Relaxed surfaces of La5Nb2O12 (C2/m)

Miller indices refer to the conventional cell with roughly a = 13.0 Å, b = 6.2 Å, c = 7.9 Å, beta = 107.6°. A slab's termination, or an adsorbate's site, needn't be the most stable one. Unless it was free, the lattice is the bulk crystal's, which may come from another functional.

A (11-2) slab with H2O added as an adsorbate (2 H, 30 La, 12 Nb and 73 O atoms, net moment 2 μB), relaxed in r2SCAN with the first 38 atoms held:
117
Lattice="12.5435 0 0 -0.2198 14.3312 0 0 0 24.6907" pbc="T T F"
O 5.427 11.02 6.66
O 5.628 3.867 6.812
O 6.519 1.212 6.913
O 8.393 4.475 6.889
O 6.387 8.355 6.935
O 8.276 11.68 6.906
O 2.013 8.193 7.141
O 2.12 0.99 7.157
O 0.076 4.782 7.183
Nb 7.184 10.127 7.24
O -0.041 11.947 7.191
Nb 7.335 2.93 7.323
O 8.906 9.09 7.445
O 8.992 1.944 7.58
La 4.191 7.641 7.728
La 4.289 0.41 7.756
La 1.725 3.238 7.761
La 1.653 10.447 7.771
La 10.587 3.818 7.897
La 8.157 6.889 7.884
La 0.057 7.034 7.9
La 10.458 10.929 7.896
La 8.042 13.996 7.888
La -0.082 14.164 7.905
O 3.297 5.264 8.127
O 3.232 12.421 8.24
Nb 4.962 4.328 8.545
Nb 5.015 11.408 8.508
O 12.363 2.233 8.628
O 10.343 6.105 8.582
O 12.27 9.397 8.626
O 5.896 13.157 8.649
O 10.224 13.263 8.586
O 4.046 2.565 8.712
O 5.971 5.99 8.666
O 3.956 9.717 8.718
O 6.823 3.268 9.099
O 6.735 10.409 9.109
O 0.952 6.454 9.899
O 0.848 13.67 9.915
O 3.824 7.154 10.137
O 3.929 0.04 10.182
O 8.239 0.27 10.209
O 1.932 3.738 10.195
O 1.78 10.929 10.209
O 10.184 3.613 10.286
Nb 2.752 5.549 10.346
O 8.114 7.353 10.261
O 10.06 10.782 10.282
Nb 2.641 12.709 10.373
O 4.649 4.474 10.571
O 4.472 11.686 10.607
La 12.351 2.754 11.035
La 9.96 5.935 10.998
La 12.212 9.922 11.01
La 9.822 13.076 10.99
La 8.097 2.552 11.109
La 6.007 13.562 11.127
La 3.795 2.264 11.197
La 6.139 6.353 11.208
La 3.675 9.444 11.172
La 7.889 9.784 11.271
O 11.59 7.647 11.638
O 11.565 0.538 11.699
O 6.011 1.535 11.896
Nb 0.848 6.586 11.893
O 5.8 8.598 11.904
O 7.818 12.154 11.894
Nb 0.722 13.749 11.914
O 7.995 4.905 12
O 1.679 8.356 12.042
O 1.717 1.228 12.096
O 12.272 4.961 12.106
O 12.092 12.183 12.109
O 2.624 5.626 12.358
O 2.477 12.793 12.388
O 9.555 8.96 12.88
O 9.371 1.767 13.092
O 12.214 9.675 13.469
O 5.581 13.364 13.502
O 12.156 2.42 13.569
O 3.823 2.832 13.607
O 10.149 6.226 13.636
O 3.637 9.991 13.571
O 9.964 13.344 13.603
Nb 11.227 0.661 13.724
O 5.779 6.174 13.675
Nb 11.1 7.913 13.695
O 7.357 10.098 13.756
O 0.293 6.904 14.049
O 0.076 14.039 14.167
La 5.594 1.298 14.273
La 7.941 5.404 14.311
La 5.508 8.575 14.297
La 7.638 12.422 14.301
La 3.552 5.201 14.376
La 1.821 8.854 14.449
La 11.588 11.663 14.434
La 3.653 12.347 14.408
La 1.935 1.775 14.491
O 7.197 3.144 14.527
La 11.932 4.576 14.493
Nb 8.876 9.214 14.708
Nb 8.828 2.128 14.857
O 3.622 0.262 15.077
O 1.563 4.022 15.113
O 3.494 7.439 15.051
O 7.741 0.628 15.313
O 9.644 3.827 15.322
O 7.736 7.846 15.298
O 9.402 11.017 15.269
O 10.511 1.164 15.405
O 10.729 8.631 15.441
O 1.374 11.191 15.478
O 5.567 11.311 15.647
H 1.406 11.374 16.422
H 5.652 11.321 16.605

A (11-2) slab with NH3 added as an adsorbate (3 H, 30 La, 1 N, 12 Nb and 72 O atoms, net moment 2 μB), relaxed in r2SCAN with the first 38 atoms held:
118
Lattice="12.5435 0 0 -0.2198 14.3312 0 0 0 24.6907" pbc="T T F"
O 5.427 11.02 6.66
O 5.628 3.867 6.812
O 6.519 1.212 6.913
O 8.393 4.475 6.889
O 6.387 8.355 6.935
O 8.276 11.68 6.906
O 2.013 8.193 7.141
O 2.12 0.99 7.157
O 0.076 4.782 7.183
Nb 7.184 10.127 7.24
O -0.041 11.947 7.191
Nb 7.335 2.93 7.323
O 8.906 9.09 7.445
O 8.992 1.944 7.58
La 4.191 7.641 7.728
La 4.289 0.41 7.756
La 1.725 3.238 7.761
La 1.653 10.447 7.771
La 10.587 3.818 7.897
La 8.157 6.889 7.884
La 0.057 7.034 7.9
La 10.458 10.929 7.896
La 8.042 13.996 7.888
La -0.082 14.164 7.905
O 3.297 5.264 8.127
O 3.232 12.421 8.24
Nb 4.962 4.328 8.545
Nb 5.015 11.408 8.508
O 12.363 2.233 8.628
O 10.343 6.105 8.582
O 12.27 9.397 8.626
O 5.896 13.157 8.649
O 10.224 13.263 8.586
O 4.046 2.565 8.712
O 5.971 5.99 8.666
O 3.956 9.717 8.718
O 6.823 3.268 9.099
O 6.735 10.409 9.109
O 0.95 6.501 9.902
O 0.877 13.68 9.88
O 3.957 0.034 10.178
O 8.23 0.196 10.25
O 1.934 3.765 10.192
O 3.837 7.168 10.164
O 8.122 7.372 10.236
O 1.807 10.931 10.214
O 10.167 3.588 10.276
O 10.064 10.75 10.276
Nb 2.651 12.72 10.348
Nb 2.729 5.574 10.365
O 4.642 4.48 10.573
O 4.478 11.678 10.605
La 12.359 2.777 11.018
La 9.96 5.898 11.003
La 12.254 9.919 11.019
La 9.834 13.051 11.008
La 8.085 2.53 11.113
La 7.979 9.696 11.107
La 3.82 2.262 11.204
La 6.138 6.343 11.204
La 3.71 9.457 11.218
La 6.015 13.483 11.207
O 11.512 7.684 11.624
O 11.569 0.552 11.653
O 6.012 1.456 11.936
Nb 0.803 6.647 11.9
O 5.903 8.635 11.937
Nb 0.72 13.789 11.879
O 7.962 4.872 11.957
O 1.623 8.43 12.027
O 7.854 12.026 11.981
O 1.722 1.27 12.052
O 12.241 5 12.062
O 12.142 12.199 12.077
O 2.57 5.678 12.376
O 2.494 12.856 12.357
O 9.362 1.78 13.091
O 9.239 8.945 13.068
O 12.139 2.468 13.519
O 12.005 9.639 13.507
O 3.828 2.821 13.602
O 5.743 6.121 13.625
O 10.078 6.213 13.554
O 3.727 10.001 13.621
O 5.634 13.275 13.646
O 9.995 13.385 13.556
Nb 11.232 0.709 13.692
Nb 10.976 7.949 13.705
O 0.196 6.939 14.008
O 0.113 14.121 14.105
La 5.581 1.229 14.31
La 7.93 5.409 14.307
La 5.497 8.453 14.316
La 7.82 12.508 14.329
La 3.526 5.204 14.375
La 3.39 12.328 14.38
La 1.923 1.809 14.47
O 7.187 3.114 14.536
La 11.905 4.628 14.46
La 1.77 8.916 14.518
La 11.787 11.733 14.488
O 7.081 10.29 14.714
Nb 8.822 2.141 14.861
Nb 8.784 9.252 14.936
O 3.572 0.267 15.068
O 1.528 4.053 15.098
O 3.495 7.417 15.066
O 1.411 11.22 15.087
O 7.778 0.612 15.347
O 9.636 3.833 15.322
O 7.688 7.713 15.306
O 9.586 11.001 15.291
O 10.536 1.179 15.382
O 10.513 8.315 15.566
H 12.071 8.388 16.662
N 0.511 8.497 16.951
H 0.791 7.649 17.429
H 0.547 9.245 17.633

A (11-2) slab with NH3 added as an adsorbate (3 H, 30 La, 1 N, 12 Nb and 72 O atoms, net moment 2 μB), relaxed in r2SCAN with the first 38 atoms held:
118
Lattice="12.5435 0 0 -0.2198 14.3312 0 0 0 24.6907" pbc="T T F"
O 5.427 11.02 6.66
O 5.628 3.867 6.812
O 6.519 1.212 6.913
O 8.393 4.475 6.889
O 6.387 8.355 6.935
O 8.276 11.68 6.906
O 2.013 8.193 7.141
O 2.12 0.99 7.157
O 0.076 4.782 7.183
Nb 7.184 10.127 7.24
O -0.041 11.947 7.191
Nb 7.335 2.93 7.323
O 8.906 9.09 7.445
O 8.992 1.944 7.58
La 4.191 7.641 7.728
La 4.289 0.41 7.756
La 1.725 3.238 7.761
La 1.653 10.447 7.771
La 10.587 3.818 7.897
La 8.157 6.889 7.884
La 0.057 7.034 7.9
La 10.458 10.929 7.896
La 8.042 13.996 7.888
La -0.082 14.164 7.905
O 3.297 5.264 8.127
O 3.232 12.421 8.24
Nb 4.962 4.328 8.545
Nb 5.015 11.408 8.508
O 12.363 2.233 8.628
O 10.343 6.105 8.582
O 12.27 9.397 8.626
O 5.896 13.157 8.649
O 10.224 13.263 8.586
O 4.046 2.565 8.712
O 5.971 5.99 8.666
O 3.956 9.717 8.718
O 6.823 3.268 9.099
O 6.735 10.409 9.109
O 0.955 6.505 9.902
O 0.885 13.686 9.879
O 3.959 0.033 10.179
O 8.23 0.197 10.25
O 1.934 3.767 10.192
O 3.838 7.167 10.161
O 8.12 7.37 10.236
O 1.806 10.932 10.215
O 10.168 3.591 10.279
O 10.063 10.749 10.276
Nb 2.65 12.719 10.349
Nb 2.73 5.573 10.365
O 4.641 4.478 10.574
O 4.478 11.678 10.603
La 12.361 2.779 11.018
La 9.959 5.904 11.007
La 12.248 9.924 11.027
La 9.832 13.046 11.009
La 8.088 2.53 11.115
La 7.975 9.691 11.107
La 3.818 2.26 11.203
La 6.137 6.337 11.206
La 3.713 9.452 11.202
La 6.012 13.488 11.202
O 11.522 7.681 11.618
O 11.56 0.557 11.651
O 6.012 1.455 11.939
Nb 0.798 6.641 11.898
O 5.9 8.628 11.935
Nb 0.713 13.783 11.88
O 1.716 1.276 12.048
O 7.961 4.871 11.96
O 1.63 8.435 12.032
O 7.848 12.025 11.974
O 12.249 5.001 12.065
O 12.137 12.21 12.071
O 2.575 5.686 12.376
O 2.495 12.861 12.357
O 9.36 1.775 13.097
O 9.243 8.929 13.052
O 12.126 2.473 13.519
O 12.01 9.634 13.511
O 3.83 2.822 13.603
O 5.734 6.115 13.63
O 10.085 6.206 13.557
O 3.706 9.99 13.596
O 5.621 13.274 13.644
O 9.991 13.39 13.56
Nb 11.235 0.706 13.677
Nb 10.977 7.958 13.717
O 0.202 6.945 14.011
O 0.117 14.129 14.102
La 5.58 1.227 14.311
La 7.934 5.407 14.308
La 5.491 8.446 14.312
La 7.806 12.494 14.316
La 3.518 5.206 14.379
La 3.386 12.329 14.379
La 1.92 1.811 14.457
O 7.19 3.107 14.537
La 11.9 4.635 14.47
La 1.776 8.922 14.453
La 11.781 11.746 14.561
O 7.053 10.282 14.693
Nb 8.822 2.136 14.867
Nb 8.771 9.244 14.921
O 3.567 0.262 15.071
O 1.526 4.049 15.091
O 3.47 7.429 15.069
O 1.436 11.172 15.104
O 9.636 3.826 15.332
O 7.672 7.705 15.294
O 9.544 10.998 15.276
O 7.781 0.607 15.362
O 10.545 1.172 15.396
O 10.503 8.327 15.55
H 10.895 13.982 16.635
N 11.329 13.104 16.93
H 10.655 12.611 17.505
H 12.113 13.342 17.526

A (11-2) slab with NH3 added as an adsorbate (3 H, 30 La, 1 N, 12 Nb and 72 O atoms, net moment 2 μB), relaxed in r2SCAN with the first 38 atoms held:
118
Lattice="12.5435 0 0 -0.2198 14.3312 0 0 0 24.6907" pbc="T T F"
O 5.427 11.02 6.66
O 5.628 3.867 6.812
O 6.519 1.212 6.913
O 8.393 4.475 6.889
O 6.387 8.355 6.935
O 8.276 11.68 6.906
O 2.013 8.193 7.141
O 2.12 0.99 7.157
O 0.076 4.782 7.183
Nb 7.184 10.127 7.24
O -0.041 11.947 7.191
Nb 7.335 2.93 7.323
O 8.906 9.09 7.445
O 8.992 1.944 7.58
La 4.191 7.641 7.728
La 4.289 0.41 7.756
La 1.725 3.238 7.761
La 1.653 10.447 7.771
La 10.587 3.818 7.897
La 8.157 6.889 7.884
La 0.057 7.034 7.9
La 10.458 10.929 7.896
La 8.042 13.996 7.888
La -0.082 14.164 7.905
O 3.297 5.264 8.127
O 3.232 12.421 8.24
Nb 4.962 4.328 8.545
Nb 5.015 11.408 8.508
O 12.363 2.233 8.628
O 10.343 6.105 8.582
O 12.27 9.397 8.626
O 5.896 13.157 8.649
O 10.224 13.263 8.586
O 4.046 2.565 8.712
O 5.971 5.99 8.666
O 3.956 9.717 8.718
O 6.823 3.268 9.099
O 6.735 10.409 9.109
O 0.934 6.514 9.906
O 0.872 13.678 9.881
O 3.954 0.036 10.178
O 8.23 0.203 10.246
O 1.927 3.769 10.191
O 3.827 7.167 10.161
O 8.125 7.366 10.245
O 1.803 10.935 10.209
O 10.164 3.584 10.269
O 10.075 10.753 10.288
Nb 2.651 12.723 10.349
Nb 2.712 5.58 10.364
O 4.632 4.482 10.568
O 4.473 11.681 10.606
La 12.355 2.779 11.013
La 9.946 5.891 10.994
La 12.253 9.937 11.01
La 9.838 13.056 11.001
La 8.084 2.524 11.109
La 3.82 2.265 11.204
La 6.132 6.343 11.191
La 3.712 9.457 11.197
La 8.015 9.678 11.215
La 6.015 13.481 11.2
O 11.574 0.559 11.646
O 11.461 7.713 11.633
O 6.009 1.455 11.934
O 7.959 4.87 11.946
Nb 0.789 6.646 11.915
O 5.888 8.622 11.935
Nb 0.722 13.795 11.879
O 12.219 5.012 12.047
O 1.608 8.443 12.017
O 7.86 12.05 11.979
O 1.723 1.272 12.051
O 12.144 12.2 12.08
O 2.547 5.684 12.377
O 2.491 12.852 12.359
O 9.37 1.803 13.089
O 9.177 8.968 13.194
O 12.142 2.48 13.51
O 12.016 9.633 13.538
O 9.996 13.408 13.538
O 3.822 2.822 13.603
O 5.703 6.103 13.606
O 10.084 6.218 13.589
Nb 10.934 7.979 13.635
O 3.696 9.984 13.594
O 5.626 13.276 13.642
Nb 11.234 0.726 13.687
O 0.229 6.932 13.993
O 0.113 14.128 14.102
La 5.579 1.228 14.308
La 7.915 5.412 14.288
La 5.478 8.419 14.297
La 7.835 12.547 14.311
La 3.506 5.199 14.38
La 1.766 8.917 14.448
La 3.391 12.325 14.382
La 1.919 1.808 14.473
O 7.181 3.111 14.533
La 11.906 4.648 14.453
La 11.787 11.745 14.483
O 7.049 10.302 14.632
Nb 8.824 2.154 14.86
O 3.566 0.256 15.061
O 1.523 4.048 15.098
O 3.464 7.424 15.064
O 1.415 11.183 15.101
O 7.654 7.666 15.238
Nb 8.623 9.352 15.222
O 9.593 11.052 15.238
O 7.783 0.612 15.33
O 9.63 3.843 15.333
O 10.539 1.187 15.378
O 10.537 8.346 15.657
H 10.695 7.893 16.488
N 8.326 9.478 17.246
H 7.883 8.765 17.806
H 8.746 10.174 17.846

A (11-2) slab with NH3 added as an adsorbate (3 H, 30 La, 1 N, 12 Nb and 72 O atoms, net moment 2 μB), relaxed in r2SCAN with the first 38 atoms held:
118
Lattice="12.5435 0 0 -0.2198 14.3312 0 0 0 24.6907" pbc="T T F"
O 5.427 11.02 6.66
O 5.628 3.867 6.812
O 6.519 1.212 6.913
O 8.393 4.475 6.889
O 6.387 8.355 6.935
O 8.276 11.68 6.906
O 2.013 8.193 7.141
O 2.12 0.99 7.157
O 0.076 4.782 7.183
Nb 7.184 10.127 7.24
O -0.041 11.947 7.191
Nb 7.335 2.93 7.323
O 8.906 9.09 7.445
O 8.992 1.944 7.58
La 4.191 7.641 7.728
La 4.289 0.41 7.756
La 1.725 3.238 7.761
La 1.653 10.447 7.771
La 10.587 3.818 7.897
La 8.157 6.889 7.884
La 0.057 7.034 7.9
La 10.458 10.929 7.896
La 8.042 13.996 7.888
La -0.082 14.164 7.905
O 3.297 5.264 8.127
O 3.232 12.421 8.24
Nb 4.962 4.328 8.545
Nb 5.015 11.408 8.508
O 12.363 2.233 8.628
O 10.343 6.105 8.582
O 12.27 9.397 8.626
O 5.896 13.157 8.649
O 10.224 13.263 8.586
O 4.046 2.565 8.712
O 5.971 5.99 8.666
O 3.956 9.717 8.718
O 6.823 3.268 9.099
O 6.735 10.409 9.109
O 0.962 6.52 9.899
O 0.871 13.675 9.883
O 3.952 0.032 10.177
O 1.931 3.769 10.195
O 3.842 7.169 10.162
O 8.121 7.374 10.234
O 1.806 10.93 10.211
O 8.229 0.197 10.251
O 10.166 3.588 10.281
O 10.063 10.751 10.276
Nb 2.649 12.719 10.349
Nb 2.729 5.573 10.364
O 4.643 4.479 10.573
O 4.478 11.676 10.602
La 12.352 2.778 11.031
La 9.96 5.898 11.003
La 12.254 9.921 11.014
La 9.834 13.055 11.011
La 8.076 2.53 11.128
La 7.98 9.697 11.104
La 3.816 2.26 11.201
La 6.135 6.347 11.199
La 3.711 9.453 11.202
La 6.014 13.48 11.203
O 11.512 7.685 11.622
O 11.572 0.549 11.658
O 6.003 1.445 11.928
Nb 0.795 6.632 11.898
O 5.903 8.634 11.94
Nb 0.718 13.786 11.881
O 7.961 4.881 11.951
O 1.628 8.44 12.03
O 7.851 12.025 11.981
O 1.719 1.268 12.052
O 12.246 5.011 12.054
O 12.142 12.196 12.08
O 2.578 5.693 12.376
O 2.494 12.852 12.359
O 9.372 1.768 13.085
O 9.236 8.944 13.063
O 12.138 2.459 13.541
O 12.001 9.644 13.498
O 3.827 2.82 13.597
O 5.739 6.125 13.629
O 10.081 6.216 13.567
O 3.709 9.991 13.604
O 5.622 13.265 13.647
O 9.994 13.376 13.558
Nb 11.231 0.711 13.699
Nb 10.977 7.951 13.699
O 0.208 6.96 14.003
O 0.112 14.111 14.109
La 5.571 1.221 14.302
La 7.924 5.398 14.293
La 5.496 8.45 14.316
La 7.817 12.506 14.326
O 7.183 3.095 14.444
La 3.523 5.202 14.375
La 1.779 8.92 14.445
La 3.381 12.331 14.384
La 1.918 1.808 14.466
La 11.914 4.651 14.542
La 11.777 11.729 14.494
O 7.075 10.284 14.705
Nb 8.808 2.131 14.853
Nb 8.783 9.251 14.929
O 3.562 0.254 15.066
O 1.556 4.048 15.096
O 3.475 7.433 15.07
O 1.408 11.175 15.098
O 7.693 7.71 15.309
O 9.575 11.004 15.282
O 7.752 0.62 15.359
O 10.519 1.168 15.385
O 9.575 3.818 15.364
O 10.517 8.337 15.561
H 11.012 6.845 16.618
N 11.375 5.925 16.906
H 10.618 5.42 17.352
H 12.087 6.082 17.608

A (11-2) slab with NH3 added as an adsorbate (3 H, 30 La, 1 N, 12 Nb and 72 O atoms, net moment 2 μB), relaxed in r2SCAN with the first 38 atoms held:
118
Lattice="12.5435 0 0 -0.2198 14.3312 0 0 0 24.6907" pbc="T T F"
O 5.427 11.02 6.66
O 5.628 3.867 6.812
O 6.519 1.212 6.913
O 8.393 4.475 6.889
O 6.387 8.355 6.935
O 8.276 11.68 6.906
O 2.013 8.193 7.141
O 2.12 0.99 7.157
O 0.076 4.782 7.183
Nb 7.184 10.127 7.24
O -0.041 11.947 7.191
Nb 7.335 2.93 7.323
O 8.906 9.09 7.445
O 8.992 1.944 7.58
La 4.191 7.641 7.728
La 4.289 0.41 7.756
La 1.725 3.238 7.761
La 1.653 10.447 7.771
La 10.587 3.818 7.897
La 8.157 6.889 7.884
La 0.057 7.034 7.9
La 10.458 10.929 7.896
La 8.042 13.996 7.888
La -0.082 14.164 7.905
O 3.297 5.264 8.127
O 3.232 12.421 8.24
Nb 4.962 4.328 8.545
Nb 5.015 11.408 8.508
O 12.363 2.233 8.628
O 10.343 6.105 8.582
O 12.27 9.397 8.626
O 5.896 13.157 8.649
O 10.224 13.263 8.586
O 4.046 2.565 8.712
O 5.971 5.99 8.666
O 3.956 9.717 8.718
O 6.823 3.268 9.099
O 6.735 10.409 9.109
O 0.944 6.511 9.905
O 0.878 13.681 9.879
O 3.957 0.033 10.18
O 8.23 0.194 10.249
O 1.932 3.769 10.194
O 3.835 7.167 10.163
O 8.124 7.367 10.237
O 1.808 10.932 10.211
O 10.168 3.586 10.275
O 10.069 10.752 10.275
Nb 2.651 12.719 10.348
Nb 2.721 5.576 10.367
O 4.638 4.481 10.573
O 4.477 11.678 10.604
La 12.356 2.776 11.019
La 9.958 5.9 11.002
La 12.251 9.919 11.015
La 9.835 13.051 11.006
La 8.086 2.527 11.111
La 8.002 9.683 11.127
La 3.822 2.262 11.203
La 6.135 6.343 11.198
La 3.716 9.455 11.201
La 6.015 13.479 11.204
O 11.572 0.553 11.65
O 11.495 7.693 11.628
O 6.01 1.45 11.936
O 7.958 4.867 11.946
Nb 0.784 6.649 11.904
O 5.907 8.637 11.938
Nb 0.72 13.791 11.878
O 1.626 8.438 12.025
O 7.851 12.017 11.978
O 1.723 1.272 12.052
O 12.237 5.003 12.06
O 12.143 12.2 12.07
O 2.558 5.692 12.38
O 2.491 12.85 12.359
O 9.365 1.778 13.088
O 9.221 8.972 13.11
O 12.135 2.472 13.522
O 12.011 9.641 13.497
O 9.995 13.388 13.544
O 3.828 2.823 13.605
O 5.725 6.117 13.613
O 10.078 6.219 13.558
O 3.707 9.991 13.597
O 5.622 13.261 13.644
Nb 11.231 0.709 13.688
Nb 10.925 7.98 13.718
O 0.188 6.957 13.995
O 0.115 14.12 14.103
La 5.581 1.218 14.308
La 7.923 5.397 14.289
La 5.512 8.456 14.305
La 7.819 12.479 14.317
La 3.522 5.212 14.371
La 1.774 8.914 14.448
La 3.386 12.326 14.379
La 1.919 1.815 14.466
O 7.181 3.101 14.536
La 11.902 4.647 14.462
La 11.788 11.729 14.477
O 7.063 10.29 14.807
Nb 8.821 2.133 14.859
O 3.565 0.258 15.068
O 1.525 4.058 15.092
O 3.486 7.438 15.073
Nb 8.785 9.242 15.074
O 1.418 11.167 15.107
O 7.778 0.599 15.343
O 9.632 3.826 15.323
O 7.685 7.655 15.274
O 9.618 11.025 15.259
O 10.534 1.171 15.382
O 10.566 8.311 15.582
N 8.625 9.367 17.429
H 9.515 8.957 17.697
H 7.883 8.801 17.821
H 8.572 10.302 17.811

A (11-2) slab (30 La, 12 Nb and 72 O atoms, net moment 2 μB), relaxed in r2SCAN with the first 38 atoms held:
114
Lattice="12.5435 0 0 -0.2198 14.3312 0 0 0 24.6907" pbc="T T F"
O 5.427 11.02 6.66
O 5.628 3.867 6.812
O 6.519 1.212 6.913
O 8.393 4.475 6.889
O 6.387 8.355 6.935
O 8.276 11.68 6.906
O 2.013 8.193 7.141
O 2.12 0.99 7.157
O 0.076 4.782 7.183
Nb 7.184 10.127 7.24
O -0.041 11.947 7.191
Nb 7.335 2.93 7.323
O 8.906 9.09 7.445
O 8.992 1.944 7.58
La 4.191 7.641 7.728
La 4.289 0.41 7.756
La 1.725 3.238 7.761
La 1.653 10.447 7.771
La 10.587 3.818 7.897
La 8.157 6.889 7.884
La 0.057 7.034 7.9
La 10.458 10.929 7.896
La 8.042 13.996 7.888
La -0.082 14.164 7.905
O 3.297 5.264 8.127
O 3.232 12.421 8.24
Nb 4.962 4.328 8.545
Nb 5.015 11.408 8.508
O 12.363 2.233 8.628
O 10.343 6.105 8.582
O 12.27 9.397 8.626
O 5.896 13.157 8.649
O 10.224 13.263 8.586
O 4.046 2.565 8.712
O 5.971 5.99 8.666
O 3.956 9.717 8.718
O 6.823 3.268 9.099
O 6.735 10.409 9.109
O 0.955 6.507 9.902
O 0.872 13.677 9.883
O 3.954 0.033 10.179
O 8.229 0.198 10.249
O 1.933 3.766 10.194
O 3.838 7.168 10.162
O 8.12 7.372 10.236
O 1.806 10.93 10.213
O 10.169 3.59 10.278
O 10.063 10.751 10.275
Nb 2.73 5.572 10.365
Nb 2.649 12.719 10.35
O 4.643 4.478 10.574
O 4.479 11.677 10.603
La 12.355 2.772 11.021
La 9.959 5.902 11.004
La 12.251 9.919 11.016
La 9.832 13.053 11.009
La 8.082 2.531 11.117
La 7.977 9.698 11.108
La 3.817 2.261 11.205
La 6.136 6.342 11.205
La 3.713 9.454 11.205
La 6.012 13.484 11.206
O 11.522 7.679 11.615
O 11.569 0.549 11.657
O 6.008 1.455 11.937
Nb 0.799 6.639 11.899
O 5.902 8.633 11.94
Nb 0.719 13.783 11.881
O 7.961 4.877 11.958
O 1.633 8.433 12.034
O 7.85 12.028 11.977
O 1.719 1.266 12.055
O 12.249 4.998 12.069
O 12.14 12.197 12.08
O 2.577 5.684 12.376
O 2.495 12.85 12.359
O 9.36 1.776 13.086
O 9.249 8.945 13.054
O 12.135 2.466 13.525
O 12.012 9.643 13.493
O 3.824 2.822 13.605
O 5.735 6.122 13.632
O 10.084 6.214 13.557
O 3.705 9.992 13.606
O 5.618 13.271 13.646
O 9.993 13.382 13.555
Nb 11.231 0.704 13.696
Nb 10.974 7.953 13.711
O 0.204 6.948 14.007
O 0.112 14.114 14.11
La 5.576 1.226 14.311
La 7.932 5.409 14.308
La 5.495 8.452 14.318
La 7.812 12.506 14.328
La 3.521 5.207 14.38
La 3.384 12.33 14.386
La 1.917 1.808 14.47
O 7.184 3.112 14.524
La 11.906 4.631 14.473
La 1.776 8.92 14.457
La 11.777 11.722 14.497
O 7.065 10.291 14.705
Nb 8.817 2.138 14.855
Nb 8.78 9.253 14.924
O 3.565 0.26 15.064
O 1.524 4.053 15.088
O 3.473 7.432 15.065
O 1.409 11.179 15.097
O 7.77 0.611 15.34
O 9.632 3.829 15.315
O 7.687 7.711 15.291
O 9.571 11.012 15.269
O 10.527 1.173 15.381
O 10.522 8.347 15.542

A (11-2) slab with H added as an adsorbate (1 H, 30 La, 12 Nb and 72 O atoms, net moment 3 μB), relaxed in r2SCAN with the first 38 atoms held:
115
Lattice="12.5435 0 0 -0.2198 14.3312 0 0 0 24.6907" pbc="T T F"
O 5.427 11.02 6.66
O 5.628 3.867 6.812
O 6.519 1.212 6.913
O 8.393 4.475 6.889
O 6.387 8.355 6.935
O 8.276 11.68 6.906
O 2.013 8.193 7.141
O 2.12 0.99 7.157
O 0.076 4.782 7.183
Nb 7.184 10.127 7.24
O -0.041 11.947 7.191
Nb 7.335 2.93 7.323
O 8.906 9.09 7.445
O 8.992 1.944 7.58
La 4.191 7.641 7.728
La 4.289 0.41 7.756
La 1.725 3.238 7.761
La 1.653 10.447 7.771
La 10.587 3.818 7.897
La 8.157 6.889 7.884
La 0.057 7.034 7.9
La 10.458 10.929 7.896
La 8.042 13.996 7.888
La -0.082 14.164 7.905
O 3.297 5.264 8.127
O 3.232 12.421 8.24
Nb 4.962 4.328 8.545
Nb 5.015 11.408 8.508
O 12.363 2.233 8.628
O 10.343 6.105 8.582
O 12.27 9.397 8.626
O 5.896 13.157 8.649
O 10.224 13.263 8.586
O 4.046 2.565 8.712
O 5.971 5.99 8.666
O 3.956 9.717 8.718
O 6.823 3.268 9.099
O 6.735 10.409 9.109
O 0.958 6.506 9.907
O 0.864 13.671 9.881
O 3.961 0.03 10.185
O 1.935 3.765 10.194
O 3.839 7.16 10.176
O 8.123 7.375 10.226
O 1.813 10.919 10.219
O 8.23 0.199 10.251
O 10.166 3.593 10.269
O 10.069 10.752 10.273
Nb 2.73 5.563 10.373
Nb 2.644 12.721 10.36
O 4.646 4.48 10.579
O 4.489 11.671 10.61
La 12.355 2.745 11.019
La 9.955 5.901 10.994
La 12.252 9.921 11.013
La 9.853 13.071 11.007
La 8.089 2.534 11.11
La 7.989 9.715 11.101
La 3.815 2.252 11.204
La 6.153 6.355 11.177
La 3.715 9.458 11.2
La 6.013 13.486 11.209
O 11.63 0.531 11.626
O 11.522 7.68 11.614
O 7.949 4.87 11.95
Nb 0.791 6.633 11.901
O 5.91 8.635 11.941
Nb 0.702 13.781 11.884
O 1.752 1.258 12.05
O 6.005 1.471 11.958
O 7.856 12.025 11.972
O 12.221 4.998 12.052
O 1.636 8.412 12.05
O 12.131 12.172 12.068
O 2.542 5.64 12.399
O 2.487 12.844 12.379
O 9.401 1.847 13.047
O 9.244 8.933 13.052
O 12.189 2.511 13.534
O 10.074 6.205 13.537
O 12.018 9.635 13.513
O 3.767 2.83 13.633
O 5.709 6.107 13.606
O 3.71 9.974 13.608
O 5.622 13.277 13.642
O 9.977 13.416 13.568
Nb 11.095 0.793 13.715
Nb 10.978 7.969 13.707
O 0.186 6.923 14.015
O 0.104 14.122 14.033
La 5.612 1.258 14.317
La 3.668 5.221 14.306
La 7.923 5.357 14.311
La 5.512 8.47 14.309
La 7.815 12.498 14.321
La 1.895 1.665 14.449
La 11.748 4.638 14.402
La 3.411 12.312 14.368
La 1.775 8.913 14.459
La 11.803 11.788 14.476
O 7.168 3.118 14.686
O 7.061 10.285 14.731
Nb 8.885 2.09 14.908
Nb 8.784 9.245 14.924
O 3.561 0.247 15.063
O 3.488 7.395 15.055
O 1.424 11.166 15.088
O 9.592 10.992 15.246
O 7.813 0.549 15.272
O 9.669 3.882 15.252
O 7.673 7.698 15.268
O 10.647 1.249 15.536
O 1.529 4.039 15.469
O 10.498 8.287 15.541
H 1.519 4.212 16.416
